Relaxed structures from a DFT study of these cases:
- interstitial Cl in RuSi (Pm-3m)
- Cl on Si's site in RuSi (Pm-3m)
- off-center Cl on Ru's site in RuSi (Pm-3m)

They can include metastable forms and reference structures, such as a clean host or a free molecule. Learned potentials proposed many of the starting structures, and made any amorphous part.

A periodic cell (ClRu108Si108), relaxed in r2SCAN:
217
Lattice="8.7415 8.7415 8.7415 -8.7415 8.7415 -8.7415 -8.7415 -8.7415 8.7415" pbc="T T T"
Ru -5.822 8.689 -5.775
Ru -8.741 8.49 -5.576
Si -4.354 7.267 -4.353
Si -4.375 10.198 -4.35
Si -10.217 7.214 -4.3
Si -7.266 7.214 -4.3
Ru -8.741 2.905 -2.905
Ru -11.657 5.819 -2.906
Ru -8.741 5.801 -2.887
Ru -5.826 5.819 -2.906
Ru -5.824 8.741 -2.898
Ru -5.824 11.656 -2.898
Ru -8.741 8.726 -2.801
Si -10.194 4.365 -1.451
Si -7.289 4.365 -1.451
Si -4.388 4.389 -1.475
Si -1.456 7.308 -1.457
Si -4.373 10.198 -1.451
Si -1.454 10.198 -1.454
Si -1.456 13.089 -1.457
Si -7.286 7.284 -1.433
Si -4.371 7.294 -1.448
Si -4.371 13.103 -1.448
Ru -2.919 2.966 -0.052
Ru -8.741 0.004 0.004
Ru -11.65 2.917 -0.003
Ru -8.741 2.91 0.004
Ru -5.833 2.917 -0.003
Ru -11.65 5.828 0.002
Ru -8.741 5.819 0.009
Ru -5.833 5.828 0.002
Ru -2.918 5.843 -0.001
Ru -8.741 8.736 0.034
Ru -5.825 8.742 0.007
Ru -2.916 8.748 0.001
Ru -2.916 11.648 0.001
Ru -5.825 11.655 0.007
Ru -2.918 14.554 -0.001
Si -15.377 1.457 1.457
Si -12.955 1.457 1.457
Si -10.181 1.457 1.457
Si -7.302 1.457 1.457
Si -4.528 1.457 1.457
Si -2.106 1.457 1.457
Cl 0 1.457 1.457
Si -10.196 4.373 1.457
Si -7.287 4.373 1.457
Si -4.366 4.391 1.457
Si -1.386 4.397 1.457
Si 1.386 4.397 1.457
Si -7.288 7.288 1.457
Si -4.369 7.291 1.457
Si -1.447 7.304 1.457
Si 1.447 7.304 1.457
Si -4.371 10.198 1.457
Si -1.452 10.198 1.457
Si 1.452 10.198 1.457
Si -4.369 13.106 1.457
Si -1.447 13.093 1.457
Si 1.447 13.093 1.457
Si -1.386 16 1.457
Si 1.386 16 1.457
Ru -8.741 -2.905 2.905
Ru -11.65 -0.003 2.917
Ru -8.741 0.004 2.91
Ru -5.833 -0.003 2.917
Ru -11.65 2.917 2.917
Ru -8.741 2.91 2.91
Ru -5.833 2.917 2.917
Ru -11.65 5.828 2.912
Ru -8.741 5.819 2.905
Ru -5.833 5.828 2.912
Ru -2.918 5.843 2.915
Ru 0 5.941 2.929
Ru -8.741 8.736 2.88
Ru -5.825 8.742 2.907
Ru -2.916 8.748 2.913
Ru 0 8.776 2.919
Ru -2.916 11.648 2.913
Ru 0 11.621 2.919
Ru -5.825 11.655 2.907
Ru 0 14.456 2.929
Ru -2.918 14.554 2.915
Ru -2.919 -0.052 2.966
Ru -2.919 2.966 2.966
Ru 2.919 2.966 2.966
Ru 0 3.165 3.165
Si -7.286 7.284 4.347
Si -10.194 -1.451 4.365
Si -7.289 -1.451 4.365
Si -4.388 -1.475 4.389
Si -10.196 1.457 4.373
Si -7.287 1.457 4.373
Si -4.366 1.457 4.391
Si -1.386 1.457 4.397
Si 1.386 1.457 4.397
Si -10.194 4.365 4.365
Si -7.289 4.365 4.365
Si -4.388 4.389 4.389
Si -1.475 4.441 4.441
Si 1.475 4.441 4.441
Si 4.388 4.389 4.389
Si -4.371 7.294 4.362
Si -1.456 7.308 4.371
Si 1.456 7.308 4.371
Si -4.373 10.198 4.365
Si -1.454 10.198 4.368
Si 1.454 10.198 4.368
Si -4.371 13.103 4.362
Si -1.456 13.089 4.371
Si 1.456 13.089 4.371
Ru -8.741 8.726 5.715
Ru -11.657 -2.906 5.819
Ru -8.741 -2.887 5.801
Ru -5.826 -2.906 5.819
Ru -11.65 0.002 5.828
Ru -8.741 0.009 5.819
Ru -5.833 0.002 5.828
Ru -2.918 -0.001 5.843
Ru -11.65 2.912 5.828
Ru -8.741 2.905 5.819
Ru -5.833 2.912 5.828
Ru -2.918 2.915 5.843
Ru -11.657 5.819 5.819
Ru -8.741 5.801 5.801
Ru -5.826 5.819 5.819
Ru -2.916 5.836 5.836
Ru 2.916 5.836 5.836
Ru -5.824 8.741 5.812
Ru -2.909 8.743 5.828
Ru 2.909 8.743 5.828
Ru 0 8.75 5.837
Ru -5.824 11.656 5.812
Ru -2.909 11.654 5.828
Ru 2.909 11.654 5.828
Ru 0 2.929 5.941
Ru 0 5.854 5.854
Si -10.217 -4.3 7.214
Si -7.266 -4.3 7.214
Si -10.217 7.214 7.214
Si -7.266 7.214 7.214
Si -4.354 -4.353 7.267
Si -1.456 -1.457 7.308
Si -7.286 -1.433 7.284
Si -4.371 -1.448 7.294
Si -7.288 1.457 7.288
Si -4.369 1.457 7.291
Si -1.447 1.457 7.304
Si 1.447 1.457 7.304
Si -7.286 4.347 7.284
Si -4.371 4.362 7.294
Si -1.456 4.371 7.308
Si 1.456 4.371 7.308
Si -4.354 7.267 7.267
Si -1.452 7.29 7.29
Si 1.452 7.29 7.29
Si 4.354 7.267 7.267
Si -4.375 10.198 7.264
Si -1.454 10.198 7.282
Si 1.454 10.198 7.282
Si 4.375 10.198 7.264
Ru -8.741 -5.576 8.49
Ru -8.741 8.49 8.49
Ru -5.822 -5.775 8.689
Ru -5.824 -2.898 8.741
Ru -8.741 -2.801 8.726
Ru -8.741 0.034 8.736
Ru -5.825 0.007 8.742
Ru -2.916 0.001 8.748
Ru -8.741 2.88 8.736
Ru -5.825 2.907 8.742
Ru -2.916 2.913 8.748
Ru -8.741 5.715 8.726
Ru -5.824 5.812 8.741
Ru -2.909 5.828 8.743
Ru 2.909 5.828 8.743
Ru -5.822 8.689 8.689
Ru -2.909 8.738 8.738
Ru 2.909 8.738 8.738
Ru 5.822 8.689 8.689
Ru 0 2.919 8.776
Ru 0 5.837 8.75
Si -4.375 -4.35 10.198
Si -4.373 -1.451 10.198
Si -1.454 -1.454 10.198
Si -4.371 1.457 10.198
Si -1.452 1.457 10.198
Si 1.452 1.457 10.198
Si -4.373 4.365 10.198
Si -1.454 4.368 10.198
Si 1.454 4.368 10.198
Si -4.375 7.264 10.198
Si -1.454 7.282 10.198
Si 1.454 7.282 10.198
Si 4.375 7.264 10.198
Ru -2.916 0.001 11.648
Ru -2.916 2.913 11.648
Ru 0 2.919 11.621
Ru -5.824 -2.898 11.656
Ru -5.825 0.007 11.655
Ru -5.825 2.907 11.655
Ru -5.824 5.812 11.656
Ru -2.909 5.828 11.654
Ru 2.909 5.828 11.654
Si -1.456 -1.457 13.089
Si -4.371 -1.448 13.103
Si -4.369 1.457 13.106
Si -1.447 1.457 13.093
Si 1.447 1.457 13.093
Si -4.371 4.362 13.103
Si -1.456 4.371 13.089
Si 1.456 4.371 13.089
Ru 0 2.929 14.456
Ru -2.918 -0.001 14.554
Ru -2.918 2.915 14.554
Si -1.386 1.457 16
Si 1.386 1.457 16

A periodic cell (ClRu108Si108), relaxed in r2SCAN:
217
Lattice="8.7415 8.7415 8.7415 -8.7415 8.7415 -8.7415 -8.7415 -8.7415 8.7415" pbc="T T T"
Cl -7.285 8.741 -7.285
Ru -8.794 5.822 -5.775
Ru -5.775 5.822 -5.775
Ru -5.775 11.661 -5.775
Ru -5.576 8.741 -5.576
Si -10.216 4.354 -4.353
Si -7.285 4.375 -4.35
Si -4.353 4.354 -4.353
Si -4.3 7.266 -4.3
Si -7.285 7.356 -4.344
Si -7.285 10.127 -4.344
Si -4.3 10.217 -4.3
Ru -8.742 5.824 -2.898
Ru -5.827 5.824 -2.898
Ru -2.906 5.826 -2.906
Ru -2.887 8.741 -2.887
Ru -2.906 11.657 -2.906
Ru -5.812 8.741 -2.801
Si -10.175 1.456 -1.457
Si -7.285 1.454 -1.454
Si -4.394 1.456 -1.457
Si -7.285 4.373 -1.451
Si -1.475 4.388 -1.475
Si -1.451 7.289 -1.451
Si -1.451 10.194 -1.451
Si -1.475 13.095 -1.475
Si -10.189 4.371 -1.448
Si -4.38 4.371 -1.448
Si -7.285 7.294 -1.437
Si -4.37 7.286 -1.433
Si -7.285 10.189 -1.437
Si -4.37 10.197 -1.433
Ru -14.517 2.919 -0.052
Ru -0.052 2.919 -0.052
Ru -0.052 14.564 -0.052
Ru -11.64 2.918 -0.001
Ru -8.735 2.916 0.001
Ru -5.835 2.916 0.001
Ru -2.929 2.918 -0.001
Ru -8.741 5.825 0.007
Ru -5.828 5.825 0.007
Ru -2.914 5.833 0.002
Ru -0.003 5.833 -0.003
Ru -5.822 8.741 0.034
Ru -2.905 8.741 0.009
Ru 0.004 8.741 0.004
Ru -2.914 11.65 0.002
Ru -0.003 11.65 -0.003
Si -7.285 -1.452 1.457
Si -13.086 -1.386 1.457
Si -10.179 -1.447 1.457
Si -4.39 -1.447 1.457
Si -1.483 -1.386 1.457
Si -13.086 1.386 1.457
Si -10.179 1.447 1.457
Si -4.39 1.447 1.457
Si -1.483 1.386 1.457
Si -7.285 1.452 1.457
Si 1.457 2.106 1.457
Si -13.092 4.366 1.457
Si -10.192 4.369 1.457
Si -7.285 4.371 1.457
Si -4.377 4.369 1.457
Si -1.477 4.366 1.457
Si 1.457 4.528 1.457
Si -7.285 7.289 1.457
Si -4.374 7.288 1.457
Si -1.459 7.287 1.457
Si 1.457 7.302 1.457
Si -7.285 10.194 1.457
Si -4.374 10.195 1.457
Si -1.459 10.196 1.457
Si 1.457 10.181 1.457
Si 1.457 12.955 1.457
Si -1.477 13.117 1.457
Si 1.457 15.377 1.457
Ru -11.542 0 2.929
Ru -8.707 0 2.919
Ru -5.862 0 2.919
Ru -3.027 0 2.929
Ru -11.64 2.918 2.915
Ru -8.735 2.916 2.913
Ru -5.835 2.916 2.913
Ru -2.929 2.918 2.915
Ru -8.741 5.825 2.907
Ru -5.828 5.825 2.907
Ru -2.914 5.833 2.912
Ru -0.003 5.833 2.917
Ru 2.917 5.833 2.917
Ru -5.822 8.741 2.88
Ru -2.905 8.741 2.905
Ru 0.004 8.741 2.91
Ru 2.91 8.741 2.91
Ru -2.914 11.65 2.912
Ru -0.003 11.65 2.917
Ru 2.917 11.65 2.917
Ru -0.052 2.919 2.966
Ru -0.251 0 3.165
Si -4.37 7.286 4.347
Si -4.37 10.197 4.347
Si -10.175 -1.456 4.371
Si -7.285 -1.454 4.368
Si -4.394 -1.456 4.371
Si -1.527 -1.475 4.441
Si -10.175 1.456 4.371
Si -7.285 1.454 4.368
Si -4.394 1.456 4.371
Si -1.527 1.475 4.441
Si -10.189 4.371 4.362
Si -7.285 4.373 4.365
Si -4.38 4.371 4.362
Si -1.475 4.388 4.389
Si 1.457 4.366 4.391
Si 4.389 4.388 4.389
Si -7.285 7.294 4.351
Si -1.451 7.289 4.365
Si 1.457 7.287 4.373
Si 4.365 7.289 4.365
Si -7.285 10.189 4.351
Si -1.451 10.194 4.365
Si 1.457 10.196 4.373
Si 4.365 10.194 4.365
Ru -5.812 8.741 5.715
Ru -8.74 -2.909 5.828
Ru -5.829 -2.909 5.828
Ru -2.922 -2.916 5.836
Ru -8.733 0 5.837
Ru -5.836 0 5.837
Ru -8.74 2.909 5.828
Ru -5.829 2.909 5.828
Ru -2.922 2.916 5.836
Ru -0.001 2.918 5.843
Ru 2.915 2.918 5.843
Ru -8.742 5.824 5.812
Ru -5.827 5.824 5.812
Ru -2.906 5.826 5.819
Ru 0.002 5.833 5.828
Ru 2.912 5.833 5.828
Ru 5.819 5.826 5.819
Ru -2.887 8.741 5.801
Ru 0.009 8.741 5.819
Ru 2.905 8.741 5.819
Ru 5.801 8.741 5.801
Ru -2.906 11.657 5.819
Ru 0.002 11.65 5.828
Ru 2.912 11.65 5.828
Ru 5.819 11.657 5.819
Ru -2.94 0 5.854
Ru -0.016 0 5.941
Si -4.3 7.266 7.214
Si 7.214 7.266 7.214
Si -4.3 10.217 7.214
Si 7.214 10.217 7.214
Si -7.285 -4.375 7.264
Si -4.353 -4.354 7.267
Si -7.285 -1.454 7.282
Si -4.376 -1.452 7.29
Si -1.457 -1.456 7.308
Si -7.285 1.454 7.282
Si -4.376 1.452 7.29
Si -1.457 1.456 7.308
Si -7.285 4.375 7.264
Si -4.353 4.354 7.267
Si -1.448 4.371 7.294
Si 1.457 4.369 7.291
Si 4.362 4.371 7.294
Si -1.433 7.286 7.284
Si 1.457 7.288 7.288
Si 4.347 7.286 7.284
Si -7.285 7.356 7.258
Si -7.285 10.127 7.258
Ru -5.576 8.741 8.49
Ru 8.49 8.741 8.49
Ru -5.824 -2.909 8.738
Ru -2.914 -2.909 8.743
Ru -5.832 0 8.745
Ru -5.824 2.909 8.738
Ru -2.914 2.909 8.743
Ru 0.001 2.916 8.748
Ru 2.913 2.916 8.748
Ru -5.775 5.822 8.689
Ru -2.898 5.824 8.741
Ru 0.007 5.825 8.742
Ru 2.907 5.825 8.742
Ru 5.812 5.824 8.741
Ru -2.801 8.741 8.726
Ru 0.034 8.741 8.736
Ru 2.88 8.741 8.736
Ru 5.715 8.741 8.726
Ru -2.923 0 8.75
Ru -0.006 0 8.776
Si -4.368 -1.454 10.198
Si -1.454 -1.454 10.198
Si -4.368 1.454 10.198
Si -1.454 1.454 10.198
Si -4.35 4.375 10.198
Si -1.451 4.373 10.198
Si 1.457 4.371 10.198
Si 4.365 4.373 10.198
Ru -2.923 0 11.647
Ru -0.006 0 11.621
Ru 0.001 2.916 11.648
Ru 2.913 2.916 11.648
Ru -2.914 -2.909 11.654
Ru -2.914 2.909 11.654
Ru -2.898 5.824 11.656
Ru 0.007 5.825 11.655
Ru 2.907 5.825 11.655
Ru 5.812 5.824 11.656
Si -1.457 -1.456 13.089
Si -1.457 1.456 13.089
Si -1.448 4.371 13.103
Si 1.457 4.369 13.106
Si 4.362 4.371 13.103
Ru -0.016 0 14.456
Ru -0.001 2.918 14.554
Ru 2.915 2.918 14.554

A periodic cell (ClRu108Si107), relaxed in r2SCAN:
216
Lattice="8.7415 8.7415 8.7415 -8.7415 8.7415 -8.7415 -8.7415 -8.7415 8.7415" pbc="T T T"
Ru -5.758 8.672 -5.758
Si -7.285 7.287 -4.373
Si -4.371 7.285 -4.371
Si -4.373 10.198 -4.373
Ru -8.742 5.826 -2.912
Ru -5.827 5.826 -2.912
Ru -2.914 5.828 -2.914
Ru -5.827 8.741 -2.882
Ru -2.912 8.741 -2.912
Ru -2.912 11.656 -2.912
Si -13.114 1.457 -1.455
Si -10.195 1.457 -1.455
Si -7.285 1.457 -1.456
Si -4.374 1.457 -1.455
Si -1.455 1.457 -1.455
Si -10.195 4.371 -1.457
Si -7.285 4.37 -1.456
Si -4.374 4.371 -1.457
Si -1.457 4.37 -1.457
Si -7.285 7.286 -1.454
Si -4.37 7.284 -1.454
Si -1.457 7.288 -1.457
Si -4.373 10.198 -1.454
Si -1.456 10.198 -1.456
Si -1.457 13.109 -1.457
Ru -0.07 2.983 -0.07
Ru -8.732 -0.001 -0.001
Ru -5.837 -0.001 -0.001
Ru -11.624 2.915 -0.001
Ru -8.732 2.914 -0.001
Ru -5.837 2.914 -0.001
Ru -2.945 2.915 -0.001
Ru -8.74 5.828 0.002
Ru -5.83 5.828 0.002
Ru -2.916 5.83 0
Ru -0.001 5.859 -0.001
Ru -5.827 8.741 0.01
Ru -2.914 8.743 0.002
Ru -0.001 8.751 -0.001
Ru -0.001 11.646 -0.001
Ru -2.914 11.653 0.002
Ru -0.001 14.538 -0.001
Si -13.114 -1.455 1.457
Si -10.195 -1.455 1.457
Si -7.285 -1.456 1.457
Si -4.374 -1.455 1.457
Si -1.455 -1.455 1.457
Si -13.083 1.457 1.457
Si -10.194 1.457 1.457
Si -7.285 1.457 1.457
Si -4.375 1.457 1.457
Si -1.486 1.457 1.457
Cl 1.457 1.457 1.457
Si -10.195 4.369 1.457
Si -7.285 4.37 1.457
Si -4.374 4.369 1.457
Si -1.455 4.369 1.457
Si 1.457 4.4 1.457
Si -7.285 7.286 1.457
Si -4.371 7.285 1.457
Si -1.455 7.288 1.457
Si 1.457 7.289 1.457
Si -4.372 10.198 1.457
Si -1.456 10.198 1.457
Si 1.457 10.198 1.457
Si -1.455 13.109 1.457
Si 1.457 13.108 1.457
Si 1.457 15.997 1.457
Ru -11.624 -0.001 2.915
Ru -8.732 -0.001 2.914
Ru -5.837 -0.001 2.914
Ru -2.945 -0.001 2.915
Ru -11.624 2.915 2.915
Ru -8.732 2.914 2.914
Ru -5.837 2.914 2.914
Ru -2.945 2.915 2.915
Ru -8.74 5.828 2.912
Ru -5.83 5.828 2.912
Ru -2.916 5.83 2.914
Ru -0.001 5.859 2.915
Ru 2.915 5.859 2.915
Ru -5.827 8.741 2.904
Ru -2.914 8.743 2.912
Ru -0.001 8.751 2.914
Ru 2.914 8.751 2.914
Ru -0.001 11.646 2.914
Ru 2.914 11.646 2.914
Ru -2.914 11.653 2.912
Ru -0.001 14.538 2.915
Ru 2.915 14.538 2.915
Ru -0.07 -0.07 2.983
Ru -0.07 2.983 2.983
Ru 2.983 2.983 2.983
Si -10.195 -1.457 4.371
Si -7.285 -1.456 4.37
Si -4.374 -1.457 4.371
Si -1.457 -1.457 4.37
Si -10.195 1.457 4.369
Si -7.285 1.457 4.37
Si -4.374 1.457 4.369
Si -1.455 1.457 4.369
Si 1.457 1.457 4.4
Si -10.195 4.371 4.371
Si -7.285 4.37 4.37
Si -4.374 4.371 4.371
Si -1.457 4.37 4.37
Si 1.457 4.369 4.369
Si 4.37 4.37 4.37
Si -7.285 7.286 4.368
Si -4.37 7.284 4.368
Si -1.457 7.288 4.371
Si 1.457 7.288 4.369
Si 4.371 7.288 4.371
Si -4.373 10.198 4.368
Si -1.456 10.198 4.37
Si 1.457 10.198 4.37
Si 4.37 10.198 4.37
Si -1.457 13.109 4.371
Si 1.457 13.109 4.369
Si 4.371 13.109 4.371
Ru -8.742 -2.912 5.826
Ru -5.827 -2.912 5.826
Ru -2.914 -2.914 5.828
Ru -8.74 0.002 5.828
Ru -5.83 0.002 5.828
Ru -2.916 0 5.83
Ru -8.74 2.912 5.828
Ru -5.83 2.912 5.828
Ru -2.916 2.914 5.83
Ru -8.742 5.826 5.826
Ru -5.827 5.826 5.826
Ru -2.914 5.828 5.828
Ru 0 5.83 5.83
Ru 2.914 5.83 5.83
Ru 5.828 5.828 5.828
Ru -5.827 8.741 5.796
Ru -2.912 8.741 5.826
Ru 0.002 8.743 5.828
Ru 2.912 8.743 5.828
Ru 5.826 8.741 5.826
Ru -2.912 11.656 5.826
Ru 0.002 11.653 5.828
Ru 2.912 11.653 5.828
Ru 5.826 11.656 5.826
Ru -0.001 -0.001 5.859
Ru -0.001 2.915 5.859
Ru 2.915 2.915 5.859
Si -7.285 -4.373 7.287
Si -4.371 -4.371 7.285
Si -7.285 -1.454 7.286
Si -4.37 -1.454 7.284
Si -1.457 -1.457 7.288
Si -7.285 1.457 7.286
Si -4.371 1.457 7.285
Si -1.455 1.457 7.288
Si 1.457 1.457 7.289
Si -7.285 4.368 7.286
Si -4.37 4.368 7.284
Si -1.457 4.371 7.288
Si 1.457 4.369 7.288
Si 4.371 4.371 7.288
Si -7.285 7.287 7.287
Si -4.371 7.285 7.285
Si -1.454 7.284 7.284
Si 1.457 7.285 7.285
Si 4.368 7.284 7.284
Si 7.285 7.285 7.285
Ru -5.758 -5.758 8.672
Ru -5.827 -2.882 8.741
Ru -2.912 -2.912 8.741
Ru -5.827 0.01 8.741
Ru -2.914 0.002 8.743
Ru -5.827 2.904 8.741
Ru -2.914 2.912 8.743
Ru -5.827 5.796 8.741
Ru -2.912 5.826 8.741
Ru 0.002 5.828 8.743
Ru 2.912 5.828 8.743
Ru 5.826 5.826 8.741
Ru -5.758 8.672 8.672
Ru -2.882 8.741 8.741
Ru 5.796 8.741 8.741
Ru 8.672 8.672 8.672
Ru -0.001 -0.001 8.751
Ru -0.001 2.914 8.751
Ru 2.914 2.914 8.751
Si -4.373 -4.373 10.198
Si -4.373 -1.454 10.198
Si -1.456 -1.456 10.198
Si -4.372 1.457 10.198
Si -1.456 1.457 10.198
Si 1.457 1.457 10.198
Si -4.373 4.368 10.198
Si -1.456 4.37 10.198
Si 1.457 4.37 10.198
Si 4.37 4.37 10.198
Ru -0.001 -0.001 11.646
Ru -0.001 2.914 11.646
Ru 2.914 2.914 11.646
Ru -2.912 -2.912 11.656
Ru -2.914 0.002 11.653
Ru -2.914 2.912 11.653
Ru -2.912 5.826 11.656
Ru 0.002 5.828 11.653
Ru 2.912 5.828 11.653
Ru 5.826 5.826 11.656
Si -1.457 -1.457 13.109
Si -1.455 1.457 13.109
Si 1.457 1.457 13.108
Si -1.457 4.371 13.109
Si 1.457 4.369 13.109
Si 4.371 4.371 13.109
Ru -0.001 -0.001 14.538
Ru -0.001 2.915 14.538
Ru 2.915 2.915 14.538
Si 1.457 1.457 15.997

A periodic cell (ClRu107Si108), relaxed in r2SCAN:
216
Lattice="8.7415 8.7415 8.7415 -8.7415 8.7415 -8.7415 -8.7415 -8.7415 8.7415" pbc="T T T"
Si -7.163 10.206 -7.163
Ru -5.83 5.836 -5.83
Ru -5.805 8.739 -5.805
Ru -5.808 11.67 -5.808
Ru -8.741 8.688 -5.729
Si -10.2 7.276 -4.359
Si -7.283 7.276 -4.359
Si -4.362 7.279 -4.362
Si -4.364 10.193 -4.364
Si -4.354 13.124 -4.354
Ru -11.651 2.914 -2.916
Ru -5.832 2.914 -2.916
Ru -8.741 5.822 -2.908
Ru -5.83 5.828 -2.911
Ru -2.914 5.83 -2.914
Ru -5.823 8.74 -2.906
Ru -2.91 8.743 -2.91
Ru -2.912 11.656 -2.912
Si -13.109 4.369 -1.456
Si -10.197 4.367 -1.457
Si -7.286 4.367 -1.457
Si -4.374 4.369 -1.456
Si -1.461 4.385 -1.461
Si -10.198 7.284 -1.451
Si -7.285 7.284 -1.451
Si -4.37 7.286 -1.456
Si -1.454 7.292 -1.454
Si -7.284 10.196 -1.452
Si -4.369 10.199 -1.455
Si -1.454 10.203 -1.454
Si -4.366 13.112 -1.451
Si -1.457 13.12 -1.457
Si -13.095 1.447 -1.448
Si -4.388 1.447 -1.448
Si -1.417 16.062 -1.417
Ru -11.606 -0.001 0
Ru -8.741 0 0
Ru -5.877 -0.001 0
Cl 0 0.783 0
Ru -14.564 2.915 0
Ru -11.651 2.915 0
Ru -8.741 2.914 0
Ru -5.832 2.915 0
Ru -2.919 2.915 0
Ru 0 3.103 0
Ru -11.653 5.827 0
Ru -8.741 5.824 0
Ru -5.83 5.827 0
Ru -2.919 5.829 0
Ru 0 5.903 0
Ru -5.825 8.739 0
Ru -2.914 8.739 0
Ru 0 8.777 0
Ru -2.914 11.646 0
Ru -5.828 11.651 0
Ru 0 11.673 0
Ru -2.923 14.548 0
Ru 0 14.587 0
Si -13.095 1.447 1.448
Si -4.388 1.447 1.448
Si -1.417 16.062 1.417
Si 1.417 16.062 1.417
Si -10.193 1.454 1.457
Si -7.289 1.454 1.457
Si -13.109 4.369 1.456
Si -10.197 4.367 1.457
Si -7.286 4.367 1.457
Si -4.374 4.369 1.456
Si -1.461 4.385 1.461
Si 1.461 4.385 1.461
Si -10.198 7.284 1.451
Si -7.285 7.284 1.451
Si -4.37 7.286 1.456
Si -1.454 7.292 1.454
Si 1.454 7.292 1.454
Si -7.284 10.196 1.452
Si -4.369 10.199 1.455
Si -1.454 10.203 1.454
Si 1.454 10.203 1.454
Si -4.366 13.112 1.451
Si -1.457 13.12 1.457
Si 1.457 13.12 1.457
Si -1.578 1.465 1.578
Ru -11.652 -2.913 2.912
Ru -5.831 -2.913 2.912
Ru -2.912 -2.906 2.912
Ru -11.648 -0.001 2.918
Ru -8.741 -0.003 2.917
Ru -5.835 -0.001 2.918
Ru -2.937 -0.003 2.937
Ru -11.651 2.914 2.916
Ru -8.741 2.909 2.914
Ru -5.832 2.914 2.916
Ru -2.933 2.929 2.933
Ru 0 2.915 2.919
Ru -8.741 5.822 2.908
Ru -5.83 5.828 2.911
Ru -2.914 5.83 2.914
Ru 0 5.829 2.919
Ru 2.914 5.83 2.914
Ru -5.823 8.74 2.906
Ru -2.91 8.743 2.91
Ru 0 8.739 2.914
Ru 2.91 8.743 2.91
Ru 0 11.646 2.914
Ru -2.912 11.656 2.912
Ru 2.912 11.656 2.912
Ru 0 14.548 2.923
Si -10.198 -1.456 4.371
Si -7.285 -1.456 4.371
Si -4.38 -1.462 4.38
Si -1.448 1.447 4.388
Si 1.448 1.447 4.388
Si -10.196 1.457 4.372
Si -7.287 1.457 4.372
Si -4.378 1.451 4.378
Si -10.193 4.371 4.375
Si -7.29 4.371 4.375
Si -4.388 4.383 4.388
Si -1.456 4.369 4.374
Si 1.456 4.369 4.374
Si -10.2 7.276 4.359
Si -7.283 7.276 4.359
Si -4.362 7.279 4.362
Si -1.456 7.286 4.37
Si 1.456 7.286 4.37
Si 4.362 7.279 4.362
Si -4.364 10.193 4.364
Si -1.455 10.199 4.369
Si 1.455 10.199 4.369
Si 4.364 10.193 4.364
Si -4.354 13.124 4.354
Si -1.451 13.112 4.366
Si 1.451 13.112 4.366
Si 4.354 13.124 4.354
Ru -8.741 8.688 5.729
Ru -8.741 -2.912 5.822
Ru -5.827 -2.911 5.827
Ru -2.912 -2.913 5.831
Ru -8.741 -0.003 5.828
Ru -5.832 0.002 5.832
Ru -2.918 -0.001 5.835
Ru -8.741 2.905 5.828
Ru -5.83 2.915 5.83
Ru -2.916 2.914 5.832
Ru 0 2.915 5.832
Ru 2.916 2.914 5.832
Ru -8.741 5.807 5.819
Ru -5.83 5.836 5.83
Ru -2.911 5.828 5.83
Ru 0 5.827 5.83
Ru 2.911 5.828 5.83
Ru 5.83 5.836 5.83
Ru -5.805 8.739 5.805
Ru -2.906 8.74 5.823
Ru 0 8.739 5.825
Ru 2.906 8.74 5.823
Ru 5.805 8.739 5.805
Ru -5.808 11.67 5.808
Ru 0 11.651 5.828
Ru 5.808 11.67 5.808
Ru 0 -0.001 5.877
Si -7.163 10.206 7.163
Si 7.163 10.206 7.163
Si -7.28 -4.356 7.28
Si -4.371 -1.456 7.285
Si -7.287 -1.45 7.287
Si -7.288 1.462 7.288
Si -4.372 1.457 7.287
Si -1.457 1.454 7.289
Si -7.284 4.379 7.284
Si -4.375 4.371 7.29
Si -1.457 4.367 7.286
Si 1.457 4.367 7.286
Si -7.325 7.32 7.325
Si -4.359 7.276 7.283
Si -1.451 7.284 7.285
Si 1.451 7.284 7.285
Si 4.359 7.276 7.283
Si -1.452 10.196 7.284
Si 1.452 10.196 7.284
Ru -5.822 -2.912 8.741
Ru -5.828 -0.003 8.741
Ru -2.917 -0.003 8.741
Ru 0 0 8.741
Ru -5.828 2.905 8.741
Ru -2.914 2.909 8.741
Ru 0 2.914 8.741
Ru -5.819 5.807 8.741
Ru -2.908 5.822 8.741
Ru 0 5.824 8.741
Ru 2.908 5.822 8.741
Ru -5.729 8.688 8.741
Ru 5.729 8.688 8.741
Si -4.371 -1.456 10.198
Si -4.372 1.457 10.196
Si -1.457 1.454 10.193
Si -4.375 4.371 10.193
Si -1.457 4.367 10.197
Si 1.457 4.367 10.197
Si -4.359 7.276 10.2
Si -1.451 7.284 10.198
Si 1.451 7.284 10.198
Si 4.359 7.276 10.2
Ru -2.918 -0.001 11.648
Ru 0 -0.001 11.606
Ru -2.912 -2.913 11.652
Ru -2.916 2.914 11.651
Ru 0 2.915 11.651
Ru 2.916 2.914 11.651
Ru 0 5.827 11.653
Si -1.448 1.447 13.095
Si 1.448 1.447 13.095
Si -1.456 4.369 13.109
Si 1.456 4.369 13.109
Ru 0 2.915 14.564
